Relaxed structures from a DFT study of the fcc Cu(111) / 6.8 N atoms per nm² / hcp Ru(0001) junction

They can include metastable forms and reference structures, such as a clean host or a free molecule. Learned potentials proposed many of the starting structures, and made any amorphous part.

The stack (Cu65N5Ru60), relaxed in r2SCAN under constraints:
130
Lattice="9.2423 0 0 -4.6212 8.0041 0 0 0 33" pbc="T T F"
Cu 5.332 0.205 6.5
Cu 2.844 0.821 6.5
Cu 0.355 1.437 6.5
Cu 7.109 2.052 6.5
Cu 4.621 2.668 6.5
Cu 2.133 3.284 6.5
Cu -0.355 3.899 6.5
Cu 6.399 4.515 6.5
Cu 3.91 5.131 6.5
Cu 1.422 5.747 6.5
Cu -1.066 6.362 6.5
Cu -3.555 6.978 6.5
Cu 3.199 7.594 6.5
Cu 1.422 0.41 8.544
Cu 8.176 1.026 8.544
Cu 5.688 1.642 8.544
Cu 3.199 2.258 8.544
Cu 0.711 2.873 8.544
Cu -1.777 3.489 8.544
Cu 4.977 4.105 8.544
Cu 2.488 4.72 8.544
Cu 0 5.336 8.544
Cu -2.488 5.952 8.544
Cu 4.266 6.567 8.544
Cu 1.777 7.183 8.544
Cu -0.711 7.799 8.544
Cu 3.566 3.697 10.547
Cu 1.06 4.289 10.547
Cu 2.826 6.164 10.547
Cu 6.738 0.609 10.576
Cu 4.233 1.24 10.587
Cu 1.782 1.807 10.574
Cu -0.707 2.449 10.577
Cu 6.044 3.086 10.576
Cu -1.401 4.94 10.588
Cu 5.354 5.562 10.572
Cu 0.316 6.779 10.571
Cu 4.621 7.97 10.59
Cu -2.137 7.384 10.696
Cu 2.163 3.235 12.534
Cu 3.925 5.183 12.532
Cu 1.357 5.736 12.531
Cu 5.26 0.218 12.589
Cu 0.369 1.371 12.595
Cu 7.104 2.047 12.595
Cu 4.602 2.676 12.619
Cu -0.345 3.904 12.62
Cu 6.438 4.562 12.591
Cu 3.191 7.573 12.622
Cu 2.835 0.82 12.811
Cu -1.07 6.364 12.81
Cu -3.559 6.973 12.809
Cu 2.48 4.72 14.381
Cu 0.8 2.779 14.493
Cu 5 4.233 14.488
Cu 1.637 7.142 14.488
Cu 8.225 1.024 14.613
Cu 5.654 1.587 14.606
Cu -1.817 3.531 14.605
Cu 3.257 2.219 14.882
Cu -0.077 5.296 14.88
Cu 4.259 6.637 14.879
Cu 1.473 0.441 14.972
Cu -2.554 5.985 14.971
Cu -0.725 7.729 14.974
N 7.091 2.055 15.994
N 0.171 3.443 16.137
N 4.731 3.379 16.141
N 2.504 7.359 16.142
N 2.469 4.728 16.23
Ru 3.204 0.701 17.328
Ru 7.879 0.731 17.308
Ru 0.968 1.995 17.261
Ru 5.548 2.038 17.306
Ru -1.398 3.404 17.304
Ru 5.585 4.792 17.263
Ru -1.383 6.101 17.33
Ru -3.655 7.375 17.327
Ru 0.852 7.391 17.261
Ru 3.239 3.368 17.387
Ru 0.907 4.737 17.39
Ru 3.262 6.074 17.389
Ru 0.163 0.731 19.423
Ru 4.787 0.718 19.421
Ru -2.158 4.724 19.421
Ru 2.449 2.049 19.457
Ru 7.093 2.059 19.477
Ru 0.162 3.376 19.516
Ru 4.794 3.4 19.514
Ru 2.473 4.726 19.528
Ru 4.8 6.045 19.46
Ru 0.164 6.083 19.458
Ru -2.15 7.394 19.474
Ru 2.458 7.399 19.516
Ru 3.243 0.726 21.614
Ru 7.863 0.726 21.637
Ru 5.55 2.055 21.636
Ru -1.384 3.394 21.635
Ru 3.244 3.383 21.642
Ru 0.919 4.727 21.642
Ru -1.382 6.056 21.614
Ru 3.245 6.069 21.643
Ru -3.697 7.396 21.613
Ru 0.932 2.05 21.651
Ru 5.556 4.732 21.652
Ru 0.92 7.396 21.65
Ru 0.163 0.724 23.769
Ru 4.784 0.724 23.769
Ru 2.474 2.058 23.769
Ru 7.095 2.058 23.769
Ru 0.163 3.392 23.769
Ru 4.784 3.392 23.769
Ru -2.147 4.726 23.769
Ru 2.474 4.726 23.769
Ru 0.163 6.06 23.769
Ru 4.784 6.06 23.769
Ru -2.147 7.394 23.769
Ru 2.474 7.394 23.769
Ru 3.244 0.724 25.916
Ru 7.865 0.724 25.916
Ru 0.933 2.058 25.916
Ru 5.555 2.058 25.916
Ru -1.377 3.392 25.916
Ru 3.244 3.392 25.916
Ru 0.933 4.726 25.916
Ru 5.555 4.726 25.916
Ru -1.377 6.06 25.916
Ru 3.244 6.06 25.916
Ru -3.688 7.394 25.916
Ru 0.933 7.394 25.916

The stack (Cu65N5Ru60), relaxed in r2SCAN under constraints:
130
Lattice="9.2423 0 0 -4.6212 8.0041 0 0 0 33" pbc="T T F"
Cu 5.332 0.205 6.5
Cu 2.844 0.821 6.5
Cu 0.355 1.437 6.5
Cu 7.109 2.052 6.5
Cu 4.621 2.668 6.5
Cu 2.133 3.284 6.5
Cu -0.355 3.899 6.5
Cu 6.399 4.515 6.5
Cu 3.91 5.131 6.5
Cu 1.422 5.747 6.5
Cu -1.066 6.362 6.5
Cu -3.555 6.978 6.5
Cu 3.199 7.594 6.5
Cu 1.422 0.41 8.544
Cu 8.176 1.026 8.544
Cu 5.688 1.642 8.544
Cu 3.199 2.258 8.544
Cu 0.711 2.873 8.544
Cu -1.777 3.489 8.544
Cu 4.977 4.105 8.544
Cu 2.488 4.72 8.544
Cu 0 5.336 8.544
Cu -2.488 5.952 8.544
Cu 4.266 6.567 8.544
Cu 1.777 7.183 8.544
Cu -0.711 7.799 8.544
Cu 6.733 0.609 10.548
Cu -0.01 0.023 10.557
Cu 4.242 1.232 10.604
Cu 1.781 1.837 10.634
Cu -0.717 2.46 10.579
Cu 6.008 3.07 10.565
Cu 3.54 3.677 10.607
Cu 1.083 4.284 10.589
Cu -1.419 4.92 10.57
Cu 5.313 5.547 10.558
Cu 2.849 6.141 10.572
Cu 0.371 6.756 10.569
Cu -2.115 7.395 10.591
Cu 6.35 4.507 12.546
Cu -3.575 7.035 12.547
Cu 5.29 0.203 12.597
Cu 7.058 2.038 12.567
Cu -0.313 3.9 12.609
Cu 3.902 5.086 12.642
Cu 1.441 5.688 12.628
Cu -0.993 6.357 12.612
Cu 3.169 7.597 12.561
Cu 0.347 1.465 12.671
Cu 4.577 2.671 12.698
Cu 2.132 3.25 12.75
Cu 2.843 0.809 12.766
Cu -2.505 5.972 14.396
Cu -1.721 3.51 14.456
Cu 4.263 6.519 14.511
Cu 1.659 7.166 14.526
Cu 8.125 1.071 14.579
Cu 5.525 1.588 14.659
Cu 1.371 0.525 14.792
Cu 4.994 4.068 14.848
Cu 2.543 4.66 14.807
Cu -0.032 5.311 14.803
Cu 0.669 2.945 14.879
Cu -0.772 7.766 14.871
Cu 3.134 2.25 14.987
N 6.776 0.951 16.044
N 4.569 7.649 16.044
N 6.729 3.606 16.14
N 2.169 6.151 16.096
N -2.404 6.287 16.215
Ru -0.843 3.581 17.226
Ru 3.683 0.974 17.326
Ru 8.364 0.956 17.276
Ru 5.968 2.245 17.309
Ru 1.446 2.28 17.31
Ru 3.701 3.553 17.33
Ru 1.355 4.852 17.276
Ru 3.75 6.228 17.265
Ru -0.845 6.294 17.309
Ru 1.345 7.593 17.254
Ru 5.998 4.928 17.356
Ru -3.203 7.645 17.354
Ru -0.151 2.27 19.416
Ru 2.159 3.606 19.432
Ru -0.162 4.925 19.401
Ru 4.458 4.934 19.437
Ru -0.147 7.605 19.432
Ru 2.172 0.94 19.451
Ru 6.792 0.92 19.458
Ru 4.466 2.264 19.462
Ru 6.796 3.596 19.479
Ru -2.453 6.263 19.506
Ru 2.16 6.275 19.462
Ru 4.455 7.589 19.473
Ru 3.707 0.932 21.63
Ru 8.33 0.935 21.63
Ru 1.389 2.27 21.594
Ru 6.016 2.262 21.595
Ru -0.906 3.598 21.624
Ru 3.707 3.599 21.625
Ru 1.389 4.936 21.583
Ru 6.011 4.928 21.62
Ru -0.909 6.268 21.63
Ru 3.704 6.262 21.634
Ru -3.229 7.605 21.601
Ru 1.389 7.6 21.611
Ru 2.16 0.931 23.747
Ru 6.782 0.931 23.747
Ru -0.15 2.265 23.747
Ru 4.471 2.265 23.747
Ru 2.16 3.599 23.747
Ru 6.782 3.599 23.747
Ru -0.15 4.933 23.747
Ru 4.471 4.933 23.747
Ru -2.461 6.267 23.747
Ru 2.16 6.267 23.747
Ru -0.15 7.601 23.747
Ru 4.471 7.601 23.747
Ru 3.701 0.931 25.894
Ru 8.322 0.931 25.894
Ru 1.39 2.265 25.894
Ru 6.011 2.265 25.894
Ru -0.92 3.599 25.894
Ru 3.701 3.599 25.894
Ru 1.39 4.933 25.894
Ru 6.011 4.933 25.894
Ru -0.92 6.267 25.894
Ru 3.701 6.267 25.894
Ru -3.231 7.601 25.894
Ru 1.39 7.601 25.894

The stack (Cu64N5Ru60), relaxed in r2SCAN under constraints:
129
Lattice="9.2423 0 0 -4.6212 8.0041 0 0 0 33" pbc="T T F"
Cu 5.332 0.205 6.5
Cu 2.844 0.821 6.5
Cu 0.355 1.437 6.5
Cu 7.109 2.052 6.5
Cu 4.621 2.668 6.5
Cu 2.133 3.284 6.5
Cu -0.355 3.899 6.5
Cu 6.399 4.515 6.5
Cu 3.91 5.131 6.5
Cu 1.422 5.747 6.5
Cu -1.066 6.362 6.5
Cu -3.555 6.978 6.5
Cu 3.199 7.594 6.5
Cu 1.422 0.41 8.544
Cu 8.176 1.026 8.544
Cu 5.688 1.642 8.544
Cu 3.199 2.258 8.544
Cu 0.711 2.873 8.544
Cu -1.777 3.489 8.544
Cu 4.977 4.105 8.544
Cu 2.488 4.72 8.544
Cu 0 5.336 8.544
Cu -2.488 5.952 8.544
Cu 4.266 6.567 8.544
Cu 1.777 7.183 8.544
Cu -0.711 7.799 8.544
Cu 3.555 3.688 10.55
Cu 6.745 0.615 10.596
Cu 4.245 1.213 10.583
Cu 1.775 1.824 10.586
Cu -0.702 2.463 10.615
Cu 6.038 3.049 10.563
Cu 1.06 4.319 10.587
Cu -1.412 4.92 10.572
Cu 5.334 5.533 10.574
Cu 2.837 6.17 10.567
Cu 0.35 6.787 10.564
Cu -2.144 7.381 10.592
Cu 4.609 8.001 10.584
Cu 4.568 2.647 12.592
Cu 2.117 3.259 12.565
Cu 6.42 4.436 12.561
Cu 3.879 5.135 12.569
Cu 1.388 5.806 12.606
Cu -1.028 6.379 12.607
Cu -3.59 6.969 12.628
Cu 5.313 0.215 12.655
Cu 2.828 0.787 12.697
Cu 0.4 1.432 12.667
Cu 7.137 2.047 12.653
Cu -0.327 3.92 12.682
Cu 3.179 7.603 12.651
Cu -2.419 5.804 14.447
Cu 4.967 4.077 14.536
Cu 2.31 4.723 14.487
Cu 5.591 1.769 14.615
Cu 8.312 0.955 14.652
Cu 3.047 2.254 14.708
Cu 4.123 6.528 14.666
Cu 1.447 0.247 14.791
Cu -1.663 3.478 14.758
Cu -0.039 5.398 14.812
Cu 1.695 7.186 14.795
Cu -0.709 7.86 14.835
N -0.5 2.333 15.975
N 1.988 3.563 15.971
N 4.244 5.048 16.035
N 6.457 0.892 16.057
N -2.745 6.468 16.142
Ru 0.319 3.744 17.079
Ru 0.327 1.024 17.222
Ru 4.869 1.048 17.211
Ru 7.21 2.403 17.221
Ru 4.971 3.68 17.248
Ru -1.933 5.028 17.195
Ru 2.615 5.072 17.172
Ru 0.341 6.394 17.247
Ru 2.663 2.332 17.304
Ru 4.918 6.428 17.286
Ru 2.65 7.655 17.286
Ru -1.959 7.806 17.261
Ru 6.488 3.751 19.337
Ru -0.445 5.057 19.317
Ru -0.445 7.729 19.349
Ru 1.842 1.063 19.382
Ru 6.482 1.064 19.416
Ru -0.45 2.409 19.392
Ru 4.18 2.398 19.372
Ru 1.849 3.735 19.368
Ru 4.163 5.056 19.406
Ru -2.755 6.395 19.423
Ru 1.854 6.393 19.371
Ru 4.169 7.752 19.383
Ru 4.93 1.066 21.516
Ru 7.246 2.41 21.524
Ru 0.315 3.74 21.517
Ru 2.62 5.067 21.521
Ru 4.933 6.404 21.53
Ru -1.991 7.74 21.517
Ru 0.313 1.07 21.579
Ru 2.629 2.397 21.558
Ru 4.942 3.732 21.576
Ru -1.986 5.063 21.559
Ru 0.316 6.395 21.581
Ru 2.625 7.729 21.563
Ru 1.861 1.064 23.678
Ru 6.482 1.064 23.678
Ru -0.449 2.398 23.678
Ru 4.172 2.398 23.678
Ru 1.861 3.732 23.678
Ru 6.483 3.732 23.678
Ru -0.449 5.066 23.678
Ru 4.172 5.066 23.678
Ru -2.76 6.4 23.678
Ru 1.861 6.4 23.678
Ru -0.449 7.734 23.678
Ru 4.172 7.734 23.678
Ru 0.321 1.064 25.825
Ru 4.942 1.064 25.825
Ru 2.632 2.398 25.825
Ru 7.253 2.398 25.825
Ru 0.321 3.732 25.825
Ru 4.942 3.732 25.825
Ru -1.99 5.066 25.825
Ru 2.632 5.066 25.825
Ru 0.321 6.4 25.825
Ru 4.942 6.4 25.825
Ru -1.99 7.734 25.825
Ru 2.632 7.734 25.825

The stack (Cu65N5Ru60), relaxed in r2SCAN under constraints:
130
Lattice="9.2423 0 0 -4.6212 8.0041 0 0 0 33" pbc="T T F"
Cu 5.332 0.205 6.5
Cu 2.844 0.821 6.5
Cu 0.355 1.437 6.5
Cu 7.109 2.052 6.5
Cu 4.621 2.668 6.5
Cu 2.133 3.284 6.5
Cu -0.355 3.899 6.5
Cu 6.399 4.515 6.5
Cu 3.91 5.131 6.5
Cu 1.422 5.747 6.5
Cu -1.066 6.362 6.5
Cu -3.555 6.978 6.5
Cu 3.199 7.594 6.5
Cu 1.422 0.41 8.544
Cu 8.176 1.026 8.544
Cu 5.688 1.642 8.544
Cu 3.199 2.258 8.544
Cu 0.711 2.873 8.544
Cu -1.777 3.489 8.544
Cu 4.977 4.105 8.544
Cu 2.488 4.72 8.544
Cu 0 5.336 8.544
Cu -2.488 5.952 8.544
Cu 4.266 6.567 8.544
Cu 1.777 7.183 8.544
Cu -0.711 7.799 8.544
Cu 9.238 0.002 10.584
Cu 6.741 0.605 10.567
Cu 4.255 1.217 10.575
Cu 1.779 1.842 10.582
Cu -0.705 2.457 10.572
Cu 6.04 3.084 10.571
Cu 3.54 3.696 10.56
Cu 1.055 4.312 10.585
Cu -1.435 4.924 10.59
Cu 5.319 5.541 10.584
Cu 2.831 6.152 10.58
Cu 0.338 6.757 10.585
Cu -2.135 7.378 10.59
Cu 5.311 0.17 12.613
Cu 2.831 0.792 12.645
Cu 0.382 1.442 12.638
Cu 7.113 2.046 12.575
Cu 4.591 2.678 12.569
Cu 2.107 3.305 12.612
Cu -0.373 3.901 12.621
Cu 6.36 4.531 12.643
Cu 3.882 5.102 12.623
Cu 1.413 5.755 12.649
Cu -3.556 6.985 12.633
Cu 3.192 7.587 12.608
Cu -1.095 6.355 12.675
Cu 5.648 1.609 14.513
Cu 8.225 1.076 14.597
Cu 3.088 2.306 14.579
Cu -1.766 3.517 14.617
Cu 4.25 6.461 14.584
Cu 0.684 2.849 14.69
Cu 4.905 4.079 14.741
Cu 2.493 4.748 14.729
Cu -0.03 5.376 14.669
Cu 1.795 7.196 14.699
Cu 1.38 0.41 14.778
Cu -2.472 5.927 14.769
Cu -0.714 7.735 14.772
N 6.162 2.912 15.923
N 3.86 1.325 15.994
N 7.536 0.135 16.119
N 0.801 4.243 16.115
N -3.795 6.833 16.096
Ru 4.582 2.85 17.203
Ru -0.016 0.244 17.252
Ru 2.341 1.514 17.301
Ru 6.902 1.579 17.316
Ru -0.004 2.851 17.306
Ru -2.35 4.14 17.316
Ru 2.345 4.202 17.329
Ru 4.572 5.468 17.253
Ru -0.042 5.587 17.338
Ru -2.271 6.835 17.322
Ru 4.56 0.146 17.391
Ru 2.244 6.836 17.369
Ru -1.544 2.863 19.441
Ru 3.077 5.512 19.426
Ru -3.88 6.865 19.446
Ru 3.048 0.185 19.465
Ru 7.694 0.17 19.503
Ru 0.725 1.521 19.454
Ru 5.379 1.522 19.452
Ru 3.043 2.854 19.463
Ru 0.747 4.187 19.492
Ru 5.371 4.205 19.453
Ru -1.554 5.534 19.468
Ru 0.764 6.827 19.503
Ru -0.013 0.188 21.618
Ru 4.596 0.184 21.617
Ru 2.283 1.521 21.636
Ru 6.916 1.525 21.604
Ru -0.018 2.851 21.635
Ru 4.598 2.86 21.574
Ru -2.332 4.187 21.637
Ru 2.296 4.198 21.613
Ru -0.026 5.52 21.62
Ru 4.598 5.524 21.619
Ru -2.339 6.851 21.609
Ru 2.294 6.855 21.659
Ru 3.055 0.186 23.756
Ru 7.677 0.186 23.756
Ru 0.745 1.52 23.756
Ru 5.366 1.52 23.756
Ru -1.566 2.854 23.756
Ru 3.055 2.854 23.756
Ru 0.745 4.188 23.756
Ru 5.366 4.188 23.756
Ru -1.566 5.522 23.756
Ru 3.055 5.522 23.756
Ru -3.876 6.856 23.756
Ru 0.745 6.856 23.756
Ru -0.025 0.186 25.903
Ru 4.596 0.186 25.903
Ru 2.285 1.52 25.903
Ru 6.906 1.52 25.903
Ru -0.025 2.854 25.903
Ru 4.596 2.854 25.903
Ru -2.336 4.188 25.903
Ru 2.285 4.188 25.903
Ru -0.025 5.522 25.903
Ru 4.596 5.522 25.903
Ru -2.336 6.856 25.903
Ru 2.285 6.856 25.903

The stack (Cu64N5Ru60), relaxed in r2SCAN under constraints:
129
Lattice="9.2423 0 0 -4.6212 8.0041 0 0 0 33" pbc="T T F"
Cu 5.332 0.205 6.5
Cu 2.844 0.821 6.5
Cu 0.355 1.437 6.5
Cu 7.109 2.052 6.5
Cu 4.621 2.668 6.5
Cu 2.133 3.284 6.5
Cu -0.355 3.899 6.5
Cu 6.399 4.515 6.5
Cu 3.91 5.131 6.5
Cu 1.422 5.747 6.5
Cu -1.066 6.362 6.5
Cu -3.555 6.978 6.5
Cu 3.199 7.594 6.5
Cu 1.422 0.41 8.544
Cu 8.176 1.026 8.544
Cu 5.688 1.642 8.544
Cu 3.199 2.258 8.544
Cu 0.711 2.873 8.544
Cu -1.777 3.489 8.544
Cu 4.977 4.105 8.544
Cu 2.488 4.72 8.544
Cu 0 5.336 8.544
Cu -2.488 5.952 8.544
Cu 4.266 6.567 8.544
Cu 1.777 7.183 8.544
Cu -0.711 7.799 8.544
Cu 1.059 4.283 10.541
Cu 2.822 6.16 10.538
Cu 6.734 0.606 10.578
Cu 4.226 1.242 10.592
Cu 1.772 1.799 10.573
Cu -0.708 2.439 10.584
Cu 6.042 3.082 10.575
Cu 3.567 3.692 10.552
Cu -1.397 4.936 10.588
Cu 5.362 5.553 10.571
Cu 0.312 6.782 10.565
Cu 4.614 7.96 10.601
Cu -2.139 7.379 10.69
Cu 2.16 3.219 12.524
Cu 3.923 5.191 12.517
Cu 1.349 5.726 12.51
Cu 5.255 0.221 12.589
Cu 0.341 1.341 12.621
Cu 7.114 2.027 12.594
Cu 4.616 2.678 12.64
Cu -0.343 3.877 12.619
Cu 6.453 4.548 12.593
Cu 3.17 7.581 12.628
Cu 2.821 0.819 12.803
Cu -1.07 6.359 12.794
Cu -3.571 6.964 12.813
Cu 2.48 4.715 14.353
Cu 0.812 2.744 14.478
Cu 4.997 4.299 14.481
Cu 1.617 7.1 14.472
Cu 5.73 1.545 14.608
Cu -1.813 3.459 14.593
Cu 3.306 2.227 14.869
Cu -0.11 5.265 14.859
Cu 4.214 6.818 14.874
Cu 1.526 0.453 14.961
Cu -2.569 6.01 14.957
Cu -0.698 7.725 14.95
N 7.081 2.069 15.988
N 0.187 3.432 16.097
N 4.749 3.398 16.11
N 2.584 7.375 16.055
N 2.494 4.739 16.198
Ru 7.906 0.747 17.238
Ru 0.995 2.006 17.229
Ru 5.611 4.803 17.238
Ru 0.899 7.403 17.208
Ru 3.236 0.713 17.298
Ru 5.564 2.055 17.28
Ru -1.377 3.414 17.27
Ru 0.927 4.747 17.345
Ru -1.357 6.118 17.293
Ru 3.288 6.092 17.349
Ru -3.63 7.387 17.29
Ru 3.26 3.382 17.36
Ru 0.185 0.746 19.382
Ru 4.814 0.726 19.389
Ru 2.477 2.059 19.427
Ru 7.123 2.068 19.438
Ru -2.128 4.737 19.387
Ru 0.193 6.097 19.414
Ru 4.827 6.058 19.423
Ru -2.123 7.407 19.443
Ru 0.191 3.387 19.476
Ru 4.821 3.415 19.479
Ru 2.496 4.74 19.49
Ru 2.487 7.417 19.466
Ru 3.27 0.738 21.578
Ru 7.889 0.737 21.599
Ru 0.956 2.063 21.616
Ru 5.576 2.067 21.599
Ru -1.359 3.406 21.596
Ru 3.269 3.396 21.604
Ru 0.945 4.74 21.602
Ru 5.582 4.745 21.615
Ru -1.354 6.069 21.575
Ru 3.27 6.083 21.603
Ru -3.671 7.409 21.575
Ru 0.949 7.408 21.613
Ru 0.189 0.736 23.731
Ru 4.81 0.736 23.731
Ru 2.5 2.07 23.731
Ru 7.121 2.07 23.731
Ru 0.189 3.404 23.731
Ru 4.81 3.404 23.731
Ru -2.121 4.738 23.731
Ru 2.5 4.738 23.731
Ru 0.189 6.072 23.731
Ru 4.81 6.072 23.731
Ru -2.121 7.406 23.731
Ru 2.5 7.406 23.731
Ru 3.27 0.736 25.878
Ru 7.891 0.736 25.878
Ru 0.959 2.07 25.878
Ru 5.581 2.07 25.878
Ru -1.351 3.404 25.878
Ru 3.27 3.404 25.878
Ru 0.959 4.738 25.878
Ru 5.58 4.738 25.878
Ru -1.351 6.072 25.878
Ru 3.27 6.072 25.878
Ru -3.662 7.406 25.878
Ru 0.959 7.406 25.878

The stack (Cu64N5Ru60), relaxed in r2SCAN under constraints:
129
Lattice="9.2423 0 0 -4.6212 8.0041 0 0 0 33" pbc="T T F"
Cu 5.332 0.205 6.5
Cu 2.844 0.821 6.5
Cu 0.355 1.437 6.5
Cu 7.109 2.052 6.5
Cu 4.621 2.668 6.5
Cu 2.133 3.284 6.5
Cu -0.355 3.899 6.5
Cu 6.399 4.515 6.5
Cu 3.91 5.131 6.5
Cu 1.422 5.747 6.5
Cu -1.066 6.362 6.5
Cu -3.555 6.978 6.5
Cu 3.199 7.594 6.5
Cu 1.422 0.41 8.544
Cu 8.176 1.026 8.544
Cu 5.688 1.642 8.544
Cu 3.199 2.258 8.544
Cu 0.711 2.873 8.544
Cu -1.777 3.489 8.544
Cu 4.977 4.105 8.544
Cu 2.488 4.72 8.544
Cu 0 5.336 8.544
Cu -2.488 5.952 8.544
Cu 4.266 6.567 8.544
Cu 1.777 7.183 8.544
Cu -0.711 7.799 8.544
Cu 1.039 4.3 10.542
Cu 0.332 6.798 10.544
Cu 6.751 0.611 10.611
Cu 4.253 1.258 10.554
Cu 1.737 1.836 10.568
Cu -0.726 2.432 10.608
Cu 6.069 3.071 10.619
Cu 3.556 3.702 10.571
Cu -1.415 4.905 10.602
Cu 5.366 5.525 10.587
Cu 2.854 6.155 10.565
Cu -2.147 7.384 10.566
Cu 4.624 7.99 10.607
Cu 2.078 3.267 12.543
Cu 1.363 5.764 12.496
Cu 5.252 0.269 12.598
Cu 2.797 0.833 12.561
Cu 4.657 2.713 12.618
Cu 3.992 5.145 12.6
Cu -1.114 6.38 12.595
Cu 0.333 1.392 12.73
Cu -0.369 3.814 12.651
Cu 6.442 4.488 12.735
Cu -3.547 6.979 12.674
Cu 3.239 7.571 12.657
Cu 7.109 2.011 12.755
Cu 2.489 4.765 14.37
Cu 3.24 2.323 14.47
Cu -0.078 5.252 14.509
Cu 1.66 7.193 14.454
Cu -0.85 7.879 14.606
Cu -2.54 5.93 14.728
Cu 5.587 1.733 14.802
Cu 0.674 2.766 14.81
Cu 4.316 6.545 14.797
Cu 8.142 0.977 14.868
Cu -1.757 3.444 14.932
Cu 4.998 4.136 14.867
N 2.228 2.335 16.046
N -2.325 7.594 15.982
N -0.015 6.313 16.086
N 2.355 7.822 16.117
N 2.345 4.999 16.19
Ru 1.481 0.965 17.208
Ru 3.9 2.332 17.187
Ru -0.822 4.93 17.216
Ru -3.158 6.327 17.249
Ru 6.12 1.092 17.302
Ru -0.8 2.377 17.295
Ru 1.497 3.654 17.309
Ru 6.153 3.67 17.251
Ru 3.924 5.013 17.264
Ru 1.53 6.372 17.325
Ru -0.799 7.665 17.281
Ru 3.88 7.707 17.299
Ru -0.023 1.012 19.396
Ru 4.582 1.014 19.38
Ru 2.289 2.337 19.429
Ru 6.905 2.35 19.405
Ru -0.037 3.69 19.414
Ru 4.581 3.667 19.38
Ru -2.338 5.025 19.354
Ru 2.289 5.011 19.446
Ru -0.042 6.34 19.45
Ru 4.579 6.349 19.406
Ru -2.35 7.689 19.437
Ru 2.29 7.693 19.476
Ru 6.13 3.685 21.533
Ru 1.512 1.01 21.561
Ru 6.127 1.018 21.576
Ru 3.83 2.345 21.591
Ru -0.793 2.352 21.59
Ru 1.513 3.672 21.584
Ru -0.799 5.007 21.589
Ru 3.834 5.011 21.59
Ru -3.111 6.347 21.572
Ru 1.512 6.348 21.577
Ru -0.799 7.683 21.601
Ru 3.827 7.684 21.606
Ru -0.032 1.012 23.713
Ru 4.59 1.012 23.713
Ru 2.279 2.346 23.713
Ru 6.9 2.346 23.713
Ru -0.032 3.68 23.713
Ru 4.59 3.68 23.713
Ru -2.342 5.014 23.713
Ru 2.279 5.014 23.713
Ru -0.032 6.348 23.713
Ru 4.59 6.348 23.713
Ru -2.342 7.682 23.713
Ru 2.279 7.682 23.713
Ru 1.509 1.012 25.859
Ru 6.13 1.012 25.859
Ru -0.802 2.346 25.859
Ru 3.819 2.346 25.859
Ru 1.509 3.68 25.859
Ru 6.13 3.68 25.859
Ru -0.802 5.014 25.859
Ru 3.819 5.014 25.859
Ru -3.112 6.348 25.859
Ru 1.509 6.348 25.859
Ru -0.802 7.682 25.859
Ru 3.819 7.682 25.859
